Relaxed point defects in Hf3ZrO8 (P1)

Each is one defect in a periodic cell, named by the atoms that it adds and removes. Nearby atoms may have rearranged, and its site needn't be the most stable one. Unless it was free, the lattice is the bulk crystal's, which may come from another functional.

O in place of one Zr atom (Hf24O65Zr7, charge -3, atomic moments summing to 0.9 μB), loosely relaxed in r2SCAN:
96
Lattice="-0.0023 -0.0165 10.5124 10.0809 -0.0064 5.2557 -0.0294 10.1297 5.2562" pbc="T T T"
O 0.814 0.688 1.83
O 2.115 0.496 2.254
O 1.634 3.321 3.181
O 4.259 1.415 3.849
O 6.801 0.651 4.423
O 1.673 5.824 4.424
O 1.604 0.826 4.544
Hf 2.678 2.48 4.845
Hf 0.016 -0.002 5.241
Hf 4.982 0.033 5.185
Hf 0.001 5.045 5.25
Hf 4.996 5.087 5.273
O 1 3.259 5.804
O 6.051 3.289 5.789
O 0.958 8.304 5.784
O 3.634 1.296 6.322
O 8.768 1.284 6.276
O 3.621 6.347 6.321
O 3.682 3.825 6.498
O 6.032 0.759 6.979
O 0.883 5.666 7.026
O 5.982 5.825 7.011
O 0.916 0.68 7.094
Hf 0 2.529 7.521
Hf 4.999 2.548 7.526
Hf 0.001 7.558 7.519
Hf 4.934 7.698 7.538
Hf 10.03 2.604 7.585
Zr 7.715 0.006 7.846
Zr 2.684 0.026 7.85
Zr 2.641 5.109 7.9
Zr 7.66 5.102 7.873
O 1.69 3.181 8.408
O 6.703 3.241 8.417
O 1.712 7.77 8.403
O 6.727 8.271 8.415
O 4.03 1.283 8.866
O 9.056 1.283 8.904
O 9.077 6.337 8.913
O 4.082 6.311 8.951
O 4.069 3.794 9.132
O 9.058 3.798 9.143
O 4.138 8.799 9.159
O 6.714 0.728 9.634
O 1.707 0.687 9.733
O 6.713 5.777 9.672
O 1.755 5.569 9.767
Hf 2.712 7.628 10.098
Hf 7.688 2.528 10.174
Hf 2.695 2.555 10.173
Hf 7.699 7.604 10.161
Hf 5.011 -0.011 10.515
Hf -0.011 5.021 10.516
Hf 5.004 5.073 10.528
O 1.019 8.32 11.043
O 0.969 3.184 11.084
O 6.071 3.324 11.077
O 6.054 8.314 11.081
O 3.891 1.433 11.361
O 8.711 1.266 11.517
O 8.691 6.327 11.531
O 3.665 6.39 11.57
O 3.672 8.908 11.722
O 8.68 8.869 11.705
O 3.642 3.849 11.755
O 8.708 3.778 11.751
O 6.048 0.717 12.285
O 0.936 5.766 12.287
O 5.992 5.802 12.292
Hf 4.968 2.48 12.802
Hf 0 7.587 12.78
Hf 5.016 7.646 12.775
Zr 7.686 5.034 13.131
Zr 2.682 5.123 13.165
O 6.719 3.193 13.679
O 1.683 8.283 13.681
O 6.729 8.293 13.684
O 9.099 1.246 14.171
O 9.096 6.29 14.189
O 4.061 6.397 14.23
O 4.071 8.899 14.302
O 9.086 3.754 14.401
O 4.021 3.869 14.36
O 9.125 8.843 14.354
O 6.71 5.771 14.919
Hf 7.701 2.484 15.412
Hf 7.73 7.589 15.418
Hf 2.709 7.668 15.46
O 6.125 8.347 16.338
O 8.705 6.325 16.789
O 3.744 8.818 16.839
O 8.695 3.795 17.019
O 8.734 8.831 16.998
Zr 7.688 10.096 18.363
O 9.098 8.825 19.617
Hf 10.031 10.07 20.967

O in place of one Zr atom (Hf24O65Zr7, charge -5, atomic moments summing to 0.9 μB), loosely relaxed in r2SCAN:
96
Lattice="-0.0023 -0.0165 10.5124 10.0809 -0.0064 5.2557 -0.0294 10.1297 5.2562" pbc="T T T"
Hf 0.403 2.05 2.497
O 1.715 3.396 3.212
O 4.208 1.391 3.815
O 1.392 1.113 4.241
O 1.715 5.808 4.436
O 6.809 0.674 4.457
Hf 2.737 2.566 4.872
Hf 5.008 0.019 5.166
Hf 0.023 5.071 5.263
Hf 5.054 5.064 5.315
Hf 0.064 10.073 5.386
O 0.961 8.197 5.717
O 6.016 3.225 5.799
O 1.054 3.316 5.844
O 3.623 1.259 6.262
O 8.831 1.329 6.334
O 3.666 6.326 6.323
O 3.695 3.801 6.551
O 0.976 0.747 6.929
O 6.025 0.716 6.995
O 0.918 5.697 7.047
O 6.037 5.811 7.029
Hf 0.013 2.544 7.54
Hf 0.04 7.649 7.543
Hf 4.946 7.68 7.543
O 0.255 9.887 7.5
Hf 5.009 2.513 7.566
Zr 2.686 -0.013 7.798
Zr 7.741 -0.006 7.842
Zr 7.747 5.046 7.882
Zr 2.63 5.081 7.948
O 6.683 3.24 8.438
O 1.763 7.772 8.412
O 6.741 8.29 8.414
O 1.685 3.184 8.463
O 4.005 1.234 8.828
O 4.103 6.278 8.944
O 9.114 6.358 8.918
O 8.974 1.283 8.978
O 4.04 3.732 9.209
O 9.043 3.825 9.21
O 4.144 8.781 9.151
O 1.645 0.637 9.476
O 6.689 0.739 9.632
O 6.725 5.762 9.684
O 1.752 5.61 9.781
Hf 2.727 7.595 10.113
Hf 7.713 7.595 10.141
Hf 2.582 2.403 10.246
Hf 7.711 2.556 10.176
Hf 10.067 0.036 10.474
Hf 5.021 5.024 10.529
Hf -0.009 5.015 10.589
O 6.031 8.278 11.047
O 1.06 8.431 11.012
O 6.114 3.331 11.113
O 0.98 3.309 11.156
O 4.006 1.45 11.321
O 8.718 1.29 11.54
O 8.721 6.333 11.539
O 3.698 6.357 11.556
O 8.545 8.828 11.639
O 3.697 8.873 11.696
O 1.543 1.038 11.786
O 3.701 3.829 11.838
O 8.744 3.787 11.781
O 6.083 0.687 12.312
O 6.025 5.796 12.306
O 0.989 5.866 12.29
Hf 5.024 2.47 12.821
Hf 0.001 7.639 12.798
Hf 5.046 7.626 12.759
Zr 2.702 5.135 13.149
Zr 7.739 5.061 13.134
Zr 7.768 0.001 13.168
O 1.737 8.242 13.639
O 6.752 3.208 13.708
O 6.719 8.278 13.69
O 9.112 1.294 14.192
O 9.104 6.335 14.19
O 4.095 6.38 14.226
O 4.091 8.877 14.296
O 9.141 3.792 14.381
O 4.064 3.871 14.422
O 9.029 8.831 14.441
O 6.74 5.754 14.939
Hf 2.75 7.631 15.441
Hf 7.722 7.569 15.446
Hf 7.78 2.537 15.464
Hf 5.007 10.094 15.762
O 6.103 8.317 16.344
O 8.753 6.387 16.823
O 8.568 3.877 16.903
O 3.722 8.814 16.854
O 8.744 8.884 17.013
O 9.147 8.858 19.628

O in place of one Zr atom (Hf24O65Zr7, charge +1, atomic moments summing to 2.6 μB), loosely relaxed in r2SCAN:
96
Lattice="-0.0023 -0.0165 10.5124 10.0809 -0.0064 5.2557 -0.0294 10.1297 5.2562" pbc="T T T"
O 1.19 0.785 2.03
O 1.938 0.175 2.946
O 1.695 3.262 3.191
O 4.227 1.414 3.847
O 1.702 0.656 4.261
O 6.815 0.658 4.43
O 1.669 5.827 4.397
Hf 2.812 2.62 4.895
Hf 5.001 0.036 5.199
Hf 0.005 5.023 5.225
O 1.015 3.196 5.742
O 6.063 3.316 5.792
O 1.049 8.369 5.903
O 3.64 1.294 6.302
O 8.958 1.263 6.284
O 3.623 6.382 6.322
O 3.676 3.839 6.471
O 0.994 0.719 6.897
O 6.085 0.801 6.961
O 0.875 5.629 6.993
O 5.976 5.826 7.033
Hf 0.023 2.533 7.499
Hf 5.034 2.568 7.52
Hf 10.037 2.66 7.599
Hf 4.974 7.644 7.64
Zr 7.743 0.009 7.83
Zr 2.695 0.03 7.863
Zr 2.659 5.136 7.88
Zr 7.661 5.095 7.871
O 1.677 3.238 8.412
O 6.717 3.236 8.431
O 1.765 7.558 8.399
O 6.725 8.281 8.413
O 4.065 1.288 8.87
O 9.155 1.25 8.918
O 9.082 6.327 8.896
O 4.098 6.306 8.998
O 4.053 3.808 9.119
O 9.078 3.784 9.111
O 4.072 8.81 9.17
O 6.765 0.724 9.624
O 1.681 0.721 9.69
O 1.667 5.766 9.694
O 6.725 5.775 9.664
Hf 7.7 2.536 10.174
Hf 2.696 2.558 10.164
Hf 2.757 7.62 10.221
Hf 7.682 7.586 10.155
Hf 5.032 0.073 10.472
Hf 5.03 5.052 10.528
O 1.013 8.351 11.028
O 1.007 3.247 11.096
O 6.085 3.301 11.08
O 6.048 8.32 11.072
O 3.802 1.379 11.409
O 8.681 1.248 11.535
O 8.702 6.32 11.514
O 3.668 6.365 11.579
O 3.668 3.83 11.745
O 8.737 3.765 11.728
O 8.707 8.851 11.689
O 3.684 8.902 11.753
O 6.031 0.718 12.261
O 0.944 5.77 12.256
O 6.004 5.807 12.285
Hf 9.983 7.478 12.731
Hf 4.97 2.46 12.796
Hf -0.018 7.556 12.758
Hf 5.036 7.631 12.792
Zr 7.696 0.001 13.12
Zr 7.658 4.972 13.111
Zr 2.686 5.097 13.131
O 6.722 3.162 13.694
O 1.628 8.313 13.696
O 6.728 8.33 13.683
O 9.132 1.227 14.137
O 9.036 6.277 14.175
O 4.041 6.391 14.205
O 9.15 8.806 14.318
O 4.036 8.897 14.348
O 9.076 3.74 14.4
O 4.052 3.889 14.37
O 6.687 5.792 14.899
Hf 7.714 2.477 15.421
Hf 2.676 7.614 15.394
Hf 7.677 7.558 15.381
Hf 10.001 5.014 15.764
Hf 5.012 5.113 15.792
Hf 9.93 10.067 15.803
O 5.96 8.312 16.32
O 8.686 6.324 16.771
O 3.794 8.849 16.88
O 8.675 8.833 16.945
O 8.691 3.79 17.007
O 9.091 8.813 19.594
Hf 10.036 10.024 20.892

Hf in place of one O atom (Hf25O63Zr8, charge +2), loosely relaxed in r2SCAN:
96
Lattice="-0.0023 -0.0165 10.5124 10.0809 -0.0064 5.2557 -0.0294 10.1297 5.2562" pbc="T T T"
O 1.03 0.883 1.718
O 4.077 1.232 3.619
O 3.364 3.702 4.035
O 1.63 1.019 4.213
O 6.715 0.752 4.303
O 1.578 5.924 4.359
Hf 0.034 0.032 5.191
Hf 4.981 4.992 5.253
Hf 2.557 2.4 5.427
O 5.98 3.204 5.758
O 0.949 3.446 5.857
O 1.114 8.469 5.903
O 8.694 1.273 6.224
O 3.796 1.159 6.345
O 3.642 6.278 6.278
O 3.72 3.737 6.642
O 1.206 1.011 6.807
O 6.085 0.713 6.96
O 5.976 5.742 6.961
O 0.975 5.875 6.996
Hf 9.796 2.55 7.528
Hf 5.065 7.537 7.528
Hf 5.117 2.48 7.583
Zr 2.692 9.93 7.827
Zr 2.655 5.098 7.89
Zr 7.696 5.116 7.867
O 6.785 3.234 8.39
O 1.623 3.294 8.425
O 6.736 8.282 8.407
O 1.61 8.286 8.544
O 4.054 1.207 8.891
O 9.038 1.24 8.908
O 4.053 6.306 8.929
O 9.059 6.366 8.919
O 9.104 3.811 9.111
O 4.055 8.797 9.129
O 4.063 3.753 9.177
O 1.642 0.736 9.529
O 6.693 0.725 9.601
O 6.692 5.793 9.626
O 1.672 5.79 9.666
Hf 2.662 2.487 10.012
Hf 7.744 2.516 10.147
Hf 2.688 7.572 10.209
Hf 7.724 7.604 10.165
Hf 0.033 0.016 10.532
Hf 5.034 5.029 10.519
Hf 10.036 5.131 10.501
Hf 5.058 10.095 10.463
O 6.075 3.224 11.004
O 6.082 8.345 11.062
O 1.1 8.518 11.132
O 1.139 3.282 11.179
O 3.636 1.248 11.479
O 8.79 1.272 11.508
O 3.691 6.309 11.534
O 8.698 6.371 11.554
O 8.644 3.806 11.741
O 3.717 8.802 11.737
O 8.758 8.87 11.734
O 3.764 3.762 11.884
O 6.087 0.656 12.166
O 6.032 5.791 12.233
O 0.931 5.905 12.198
Hf 5.226 2.378 12.702
Hf 10 2.591 12.791
Hf 5.045 7.55 12.79
Hf -0.025 7.622 12.797
Hf 10.054 7.603 12.81
Hf 2.481 2.425 13.012
Zr 2.6 5.208 13.125
Zr 2.664 10.046 13.094
Zr 7.674 10.069 13.108
Zr 7.698 5.109 13.152
O 6.625 3.323 13.732
O 6.736 8.248 13.668
O 1.662 8.306 13.713
O 9.098 1.267 14.132
O 4.119 6.252 14.224
O 9.103 6.328 14.205
O 9.085 3.778 14.373
O 4.053 8.797 14.362
O 9.097 8.854 14.398
O 6.7 5.755 14.931
Hf 7.69 2.525 15.392
Hf 2.682 7.569 15.438
Hf 7.719 7.575 15.427
Hf 5.02 10.064 15.708
Hf 10.06 5.065 15.763
O 6.075 8.302 16.304
O 8.695 6.355 16.806
O 8.65 3.832 16.911
O 3.759 8.775 16.966
O 8.767 8.878 16.982
Zr 7.752 10.08 18.372
O 9.105 8.864 19.654

Hf in place of one O atom (Hf25O63Zr8, charge +4), loosely relaxed in r2SCAN:
96
Lattice="-0.0023 -0.0165 10.5124 10.0809 -0.0064 5.2557 -0.0294 10.1297 5.2562" pbc="T T T"
O 1.046 0.81 1.674
Hf 0.059 2.563 2.298
Zr 2.676 0.008 2.521
O 1.698 3.255 3.32
O 3.803 1.655 3.407
O 1.578 0.557 4.27
O 1.601 5.848 4.364
O 6.591 0.947 4.474
Hf 5.08 2.458 4.703
Hf 2.245 2.201 5.131
O 0.998 8.384 5.841
O 0.903 3.408 5.872
O 6.319 3.463 5.9
O 3.886 1.185 6.006
O 3.828 3.613 6.136
O 8.772 1.278 6.301
O 3.594 6.339 6.378
O 1.23 1.018 6.752
O 6.074 0.694 7.037
O 0.946 5.832 7.002
O 6.01 5.893 7.071
Hf 5.003 7.663 7.614
Hf 5.097 2.472 7.676
Zr 7.755 0 7.906
Zr 7.7 5.044 7.853
Zr 2.621 5.123 7.902
O 6.791 3.189 8.399
O 1.685 3.292 8.388
O 1.673 8.265 8.427
O 6.536 8.545 8.687
O 4.02 1.194 8.792
O 9.14 1.277 8.946
O 9.052 6.35 8.929
O 4.082 3.794 9.029
O 4.04 6.402 8.985
O 9.113 3.815 9.128
O 3.971 8.987 9.18
O 1.625 0.746 9.535
O 1.683 5.822 9.632
O 6.703 5.822 9.623
O 6.735 0.758 9.662
Hf 2.639 2.517 10.086
Hf 7.808 2.533 10.147
Hf 7.772 7.549 10.173
Hf 2.642 7.634 10.193
Hf 0.004 5.105 10.52
Hf 4.993 5.139 10.472
Hf 10.028 5.112 10.51
Hf 5.223 9.737 10.609
O 6.098 3.343 10.893
O 1.056 3.299 11.07
O 6.114 8.1 11.233
O 1.02 8.416 11.153
O 3.744 1.224 11.327
O 8.765 1.266 11.583
O 3.627 6.337 11.581
O 8.669 6.331 11.582
O 3.644 3.792 11.65
O 8.645 3.782 11.762
O 3.753 8.796 11.82
O 8.706 8.863 11.757
O 6.014 0.677 12.225
O 5.945 5.673 12.297
O 0.976 5.823 12.256
Hf 5.077 2.522 12.365
Hf 10.034 2.589 12.801
Hf 10.055 7.594 12.828
Hf 5.008 7.468 12.921
Zr 2.608 5.019 13.119
Zr 7.68 5.067 13.126
Zr 2.622 10.036 13.108
Zr 7.705 0.033 13.152
O 6.646 3.074 13.722
O 1.611 8.334 13.728
O 6.64 8.356 13.785
O 9.106 1.258 14.192
O 9.079 6.333 14.205
O 3.999 6.187 14.257
O 9.131 3.819 14.356
O 3.987 8.749 14.428
O 9.07 8.838 14.408
O 6.705 5.839 14.875
Hf 7.709 7.578 15.436
Hf 7.975 2.557 15.465
Hf 2.599 7.552 15.472
Hf 5.065 9.996 15.695
Hf 5.046 5.265 15.841
Hf -0.014 10.098 15.768
Hf 9.967 10.062 15.774
O 6.047 8.272 16.401
O 8.708 6.335 16.81
O 8.834 3.805 17.008
O 3.682 8.834 17.03
O 8.671 8.863 17.049
Hf 10.029 7.583 18.081
O 9.048 8.854 19.636

Hf in place of one O atom (Hf25O63Zr8, charge +6), loosely relaxed in r2SCAN:
96
Lattice="-0.0023 -0.0165 10.5124 10.0809 -0.0064 5.2557 -0.0294 10.1297 5.2562" pbc="T T T"
O 1.071 0.842 1.637
Hf 0.048 2.547 2.281
O 3.853 1.562 3.228
O 1.672 3.23 3.247
O 1.571 0.589 4.22
O 6.571 0.955 4.405
O 1.605 5.851 4.387
Hf 5.085 2.391 4.555
O 3.731 3.867 4.755
Hf 2.253 2.271 5.011
Hf 0.006 10.097 5.264
O 0.994 3.444 5.922
O 1.074 8.455 5.947
O 3.971 1.436 5.954
O 6.116 3.395 5.963
O 8.784 1.251 6.298
O 3.63 6.236 6.46
O 3.75 8.766 6.529
O 1.236 1.053 6.714
O 6.167 0.619 6.902
O 0.983 5.884 7.018
O 6.044 5.885 7.107
Hf -0.013 7.584 7.624
Hf 5.017 7.62 7.692
Zr 2.61 10.052 7.728
Hf 5.339 2.195 7.869
Zr 7.731 5.082 7.928
Zr 2.579 5.181 8.062
O 6.878 3.308 8.444
O 1.617 3.389 8.446
O 1.662 8.263 8.51
O 3.837 1.171 8.656
O 6.48 8.598 8.83
O 9.074 1.25 8.947
O 4.087 3.765 8.988
O 9.079 6.352 8.998
O 4.036 6.403 9.087
O 9.19 3.813 9.166
O 3.953 8.974 9.188
O 6.439 1.061 9.418
O 1.497 0.805 9.451
O 1.642 5.893 9.718
O 6.685 5.878 9.651
Hf 2.621 2.474 10.033
Hf 7.856 2.581 10.149
Hf 7.797 7.526 10.229
Hf 2.663 7.67 10.268
Hf -0.004 5.052 10.545
Hf 4.99 5.125 10.528
Hf 5.317 9.632 10.541
Hf 10.064 5.108 10.564
O 6.163 3.412 10.932
O 1.008 3.274 11.046
O 3.787 1.105 11.15
O 1.115 8.518 11.294
O 6.205 8.114 11.37
O 8.779 1.246 11.556
O 8.682 6.313 11.627
O 3.66 3.747 11.67
O 3.615 6.36 11.667
O 8.685 3.763 11.796
O 8.738 8.841 11.806
O 3.807 8.873 11.8
O 6.15 0.618 12.059
Hf 5.065 2.328 12.157
O 5.947 5.742 12.32
O 0.985 5.786 12.303
Hf 10.053 2.568 12.822
Hf 4.974 7.495 12.955
Zr 7.656 5.06 13.115
Zr 2.504 9.97 13.086
Zr 7.744 -0.012 13.156
Zr 2.61 5.003 13.208
Zr 7.761 10.071 13.17
O 6.318 3.26 13.71
O 1.556 8.311 13.849
O 6.495 8.578 14.031
O 9.014 1.291 14.189
O 9.062 6.314 14.226
O 4.043 6.22 14.308
O 9.016 3.8 14.393
O 3.902 8.724 14.431
O 9.063 8.82 14.446
O 6.693 5.88 14.877
Hf 7.965 2.536 15.55
Hf 2.606 7.51 15.536
Hf 7.769 7.542 15.496
Hf 5.167 9.789 15.609
Hf 10.013 10.073 15.792
Hf 5.104 5.29 15.899
O 6.118 8.201 16.519
O 8.74 6.311 16.847
O 8.765 3.781 17.029
O 8.717 8.832 17.071
Hf 10.055 7.544 18.125
O 9.032 8.85 19.667

Hf in place of one O atom (Hf25O63Zr8, charge -2), loosely relaxed in r2SCAN:
96
Lattice="-0.0023 -0.0165 10.5124 10.0809 -0.0064 5.2557 -0.0294 10.1297 5.2562" pbc="T T T"
Hf 0.036 0.051 0.049
O 1.044 0.875 1.773
O 4.087 1.26 3.632
O 3.619 3.8 3.961
O 1.723 0.629 4.376
O 6.719 0.633 4.431
O 1.603 5.918 4.375
Hf 0.03 -0.002 5.23
Hf 2.534 2.462 5.165
O 6.007 3.13 5.802
O 0.918 3.367 5.86
O 1.082 8.412 5.863
O 3.653 6.265 6.224
O 3.72 1.21 6.315
O 8.67 1.302 6.282
O 3.702 3.753 6.559
O 1.07 0.854 6.945
O 5.972 5.692 6.947
O 6.007 0.659 7.029
O 0.959 5.82 6.994
Hf 5.064 2.506 7.548
Hf 9.837 2.596 7.55
Hf 5.073 7.499 7.479
Zr 7.726 0.014 7.849
Zr 7.677 5.1 7.85
Zr 2.678 -0.01 7.865
Zr 2.664 5.053 7.85
Zr 2.726 9.942 7.856
O 6.756 3.202 8.412
O 6.721 8.22 8.387
O 1.617 3.266 8.452
O 1.659 8.198 8.455
O 4.086 1.232 8.902
O 9.101 1.269 8.948
O 4.04 6.297 8.9
O 9.06 6.357 8.906
O 4.09 3.766 9.125
O 9.046 3.828 9.129
O 4.06 8.794 9.13
O 6.69 5.774 9.63
O 1.753 0.685 9.659
O 6.75 0.718 9.65
O 1.678 5.753 9.67
Hf 2.714 2.505 10.106
Hf 7.694 7.619 10.125
Hf 7.756 2.533 10.176
Hf 2.662 7.56 10.174
Hf 5.012 5.029 10.524
Hf 10.05 5.099 10.482
Hf 4.982 10.102 10.506
O 6.043 8.334 11.043
O 6.101 3.241 11.058
O 1.016 8.36 11.076
O 1.074 3.303 11.173
O 3.774 1.22 11.488
O 8.807 1.298 11.512
O 3.696 6.348 11.506
O 8.715 6.394 11.52
O 8.634 3.856 11.743
O 3.663 8.831 11.735
O 8.739 8.894 11.73
O 3.762 3.81 11.781
O 6.033 0.507 12.195
O 0.906 5.884 12.221
O 6.047 5.865 12.205
Hf 5.36 2.328 12.772
Hf 9.953 2.574 12.826
Hf 5.041 7.604 12.778
Hf 10.055 7.6 12.767
Hf 2.514 2.456 12.91
Zr 2.61 5.214 13.123
Zr 7.786 0.101 13.163
Zr 7.675 5.162 13.167
O 1.661 8.309 13.682
O 6.737 8.313 13.651
O 6.293 3.707 13.959
O 4.128 6.312 14.178
O 9.112 6.353 14.19
O 9.305 1.236 14.305
O 9.022 3.805 14.343
O 4.053 8.821 14.347
O 9.122 8.874 14.346
O 6.73 5.907 14.935
Hf 7.642 2.452 15.228
Hf 2.71 7.573 15.422
Hf 7.74 7.642 15.422
Hf 5.054 4.878 15.609
Hf 5.037 10.06 15.711
Hf 10.046 5.063 15.782
O 6.048 8.261 16.269
O 8.686 6.388 16.794
O 8.664 3.875 16.935
O 3.735 8.757 16.951
O 8.734 8.91 16.975
Hf 10.026 7.639 18.051
O 9.098 8.863 19.662

Hf in place of one O atom (Hf25O63Zr8, charge -4), loosely relaxed in r2SCAN:
96
Lattice="-0.0023 -0.0165 10.5124 10.0809 -0.0064 5.2557 -0.0294 10.1297 5.2562" pbc="T T T"
O 0.896 0.671 1.808
Hf 0.071 2.53 2.303
O 1.717 3.161 3.231
O 3.937 1.237 3.675
O 1.59 0.634 4.432
O 6.631 0.897 4.412
O 1.701 5.789 4.414
Hf 2.616 2.463 5.038
Hf 4.92 0.101 5.326
Hf 0.007 5.087 5.257
O 0.973 3.289 5.846
O 6.315 3.552 5.824
O 0.985 8.317 5.824
O 8.695 1.24 6.339
O 3.584 6.405 6.365
O 3.401 1.158 6.456
O 3.665 3.827 6.489
O 5.979 0.713 7.048
O 0.963 5.767 7.036
O 0.85 0.705 7.054
O 6.005 5.895 7.091
Hf 5.017 2.501 7.357
Hf 5.001 7.693 7.557
Zr 7.68 5.045 7.84
Zr 7.709 0.014 7.904
Zr 2.714 5.076 7.856
Zr 2.603 10.1 7.906
O 1.715 3.193 8.395
O 6.738 3.191 8.409
O 1.655 8.213 8.442
O 6.673 8.356 8.471
O 4.031 1.262 8.904
O 9.058 6.324 8.91
O 4.06 6.386 8.948
O 9.109 1.292 8.974
O 4.13 3.839 9.034
O 9.126 3.802 9.127
O 4.001 8.869 9.149
O 6.704 5.833 9.592
O 1.635 0.678 9.668
O 6.769 0.712 9.67
O 1.734 5.746 9.672
Hf 2.749 2.521 10.085
Hf 7.768 2.562 10.124
Hf 2.658 7.584 10.203
Hf 7.646 7.581 10.226
Hf 5.003 0.012 10.456
Hf 4.995 5.146 10.454
Hf 0.065 5.065 10.562
Hf 10.043 10.081 10.556
O 1.025 3.174 11.061
O 6.292 3.616 11.12
O 0.953 8.302 11.058
O 6.031 8.48 11.066
O 3.608 3.807 11.498
O 8.754 6.352 11.493
O 3.43 1.153 11.553
O 8.631 1.294 11.596
O 3.723 6.35 11.571
O 8.778 3.821 11.727
O 3.595 8.84 11.744
O 8.687 8.832 11.81
O 6.126 6.093 12.106
Hf 5.043 2.352 12.161
O 5.972 0.498 12.259
O 0.997 5.77 12.269
Hf 10.044 2.566 12.817
Hf -0.007 7.481 12.786
Hf 10.021 7.53 12.827
Hf 5 7.667 12.76
Zr 7.488 4.935 13.08
Zr 7.705 0.007 13.211
Zr 2.556 10.112 13.188
Zr 3.022 4.758 13.307
O 7.061 2.996 13.596
O 1.587 8.269 13.717
O 6.665 8.365 13.719
O 9.104 6.333 14.205
O 4.119 6.38 14.246
O 9.155 1.235 14.269
O 9.231 3.805 14.395
O 3.967 8.863 14.363
O 9.068 8.87 14.405
Hf 5.235 2.798 14.609
O 6.779 5.856 14.88
Hf 2.633 7.568 15.417
Hf 7.722 7.596 15.413
Hf 7.959 2.548 15.467
Hf 5.071 5.312 15.787
Hf 9.98 10.112 15.827
O 5.992 8.239 16.278
O 8.685 6.301 16.788
O 8.834 3.778 17.042
O 3.646 8.854 16.989
O 8.67 8.833 17.054
O 8.998 8.842 19.724

Hf in place of one O atom (Hf25O63Zr8, charge +3, atomic moments summing to 0.7 μB), loosely relaxed in r2SCAN:
96
Lattice="-0.0023 -0.0165 10.5124 10.0809 -0.0064 5.2557 -0.0294 10.1297 5.2562" pbc="T T T"
O 0.993 0.889 1.725
O 4.068 1.282 3.555
O 3.271 3.703 4.055
O 1.618 1.071 4.196
O 6.695 0.773 4.276
O 1.574 5.918 4.352
Hf 0.04 0.029 5.188
Hf 4.995 5.003 5.275
Hf 2.549 2.413 5.461
O 5.97 3.203 5.746
O 0.941 3.46 5.866
O 1.122 8.484 5.911
O 8.662 1.267 6.212
O 3.802 1.148 6.329
O 3.646 6.282 6.288
O 3.728 3.737 6.665
O 1.211 1.02 6.803
O 6.082 0.711 6.956
O 5.985 5.751 6.965
O 0.985 5.889 6.996
Hf 9.727 2.514 7.476
Hf 5.067 7.546 7.529
Hf 5.129 2.47 7.583
Hf -0.022 7.618 7.561
Zr 2.689 9.925 7.811
Zr 2.661 5.108 7.9
Zr 7.704 5.121 7.871
O 6.805 3.232 8.375
O 1.611 3.298 8.438
O 6.735 8.286 8.415
O 1.608 8.299 8.557
O 4.036 1.209 8.884
O 9.021 1.234 8.892
O 4.062 6.318 8.938
O 9.057 6.369 8.928
O 9.142 3.806 9.086
O 4.048 8.825 9.126
O 4.058 3.752 9.204
O 1.633 0.725 9.522
O 6.679 0.732 9.59
O 6.697 5.785 9.63
O 1.678 5.791 9.674
Hf 2.655 2.467 9.98
Hf 7.755 2.517 10.136
Hf 2.696 7.577 10.211
Hf 7.725 7.603 10.17
Hf 0.022 0.004 10.516
Hf 5.049 5.026 10.525
Hf 10.032 5.144 10.514
Hf 5.069 10.093 10.463
O 6.075 3.213 10.993
O 6.088 8.356 11.068
O 1.114 8.53 11.143
O 1.159 3.263 11.246
O 3.613 1.263 11.486
O 8.794 1.271 11.498
O 3.692 6.294 11.541
O 8.7 6.378 11.567
O 8.635 3.811 11.728
O 3.723 8.788 11.735
O 8.762 8.871 11.733
O 3.795 3.735 11.982
O 6.094 0.644 12.148
O 6.039 5.791 12.233
O 0.942 5.885 12.209
Hf 5.28 2.364 12.701
Hf 9.989 2.593 12.785
Hf 5.05 7.545 12.794
Hf -0.015 7.611 12.801
Hf 2.426 2.397 13.008
Zr 2.634 5.212 13.122
Zr 2.657 10.028 13.077
Zr 7.657 10.046 13.112
Zr 7.712 5.125 13.153
O 6.65 3.331 13.716
O 6.74 8.233 13.675
O 1.666 8.295 13.717
O 9.091 1.265 14.129
O 4.123 6.242 14.23
O 9.118 6.333 14.217
O 9.096 3.782 14.367
O 4.053 8.79 14.358
O 9.095 8.856 14.403
O 6.71 5.749 14.937
Hf 7.681 2.534 15.37
Hf 2.677 7.563 15.443
Hf 7.724 7.573 15.438
Hf 5.017 10.059 15.7
Hf 10.062 5.076 15.757
O 6.077 8.304 16.304
O 8.707 6.349 16.812
O 8.638 3.828 16.889
O 3.761 8.779 16.963
O 8.777 8.872 16.982
Zr 7.758 10.069 18.365
O 9.104 8.86 19.652
